Relaxed surfaces of PdSn7Sr16O32 (P2/m)

Miller indices refer to the conventional cell with roughly a = 8.0 Å, b = 12.7 Å, c = 8.0 Å, beta = 90.0°. A slab's termination, or an adsorbate's site, needn't be the most stable one. Unless it was free, the lattice is the bulk crystal's, which may come from another functional.

A (010) slab (32 O, 1 Pd, 7 Sn and 16 Sr atoms), relaxed in r2SCAN with the first 16 atoms held:
56
Lattice="8.0277 0 0 0 8.0292 0 0 0 25.9276" pbc="T T F"
Sr 0 0 11.686
Sr 4.014 0 11.689
Sr 0 4.015 11.688
Sr 4.014 4.015 11.706
O 1.997 2 11.858
O 6.027 1.996 11.858
O 2 6.033 11.858
O 6.031 6.03 11.858
O 0 0 14.12
O 4.014 0 14.114
O 0 4.015 14.114
O 4.014 4.015 14.112
Sr 1.958 1.988 14.299
Sr 6.04 1.958 14.299
Sr 6.07 6.041 14.299
Sr 1.987 6.071 14.299
O 2.009 2.012 7.71
O 6.017 2.011 7.71
O 2.011 6.019 7.71
O 6.018 6.017 7.71
Sr 0 0 7.863
Sr 4.014 0 7.866
Sr 0 4.015 7.862
Sr 4.014 4.015 7.87
O 1.607 0 9.761
O 6.421 0 9.761
O 4.013 1.608 9.77
Sn 2.006 2.008 9.766
Sn 6.02 2.007 9.766
O 0 2.406 9.763
O 2.404 4.015 9.777
O 5.623 4.014 9.777
O 0 5.623 9.763
Sn 2.007 6.022 9.766
Sn 6.021 6.021 9.766
O 4.014 6.421 9.77
Pd 0 0 16.194
Sn 4.014 0 16.188
O 1.967 0.351 16.214
O 4.36 1.997 16.176
O 7.677 1.968 16.214
O 1.997 3.668 16.176
Sn 0 4.015 16.188
Sn 4.014 4.015 16.187
O 6.031 4.361 16.176
O 3.667 6.032 16.176
O 0.35 6.062 16.214
O 6.06 7.678 16.214
Sr 6.018 1.93 18.052
Sr 1.93 2.01 18.052
Sr 6.098 6.019 18.052
Sr 2.009 6.099 18.052
O 0 0 18.237
O 4.014 0 18.231
O 0 4.015 18.23
O 4.014 4.015 18.226
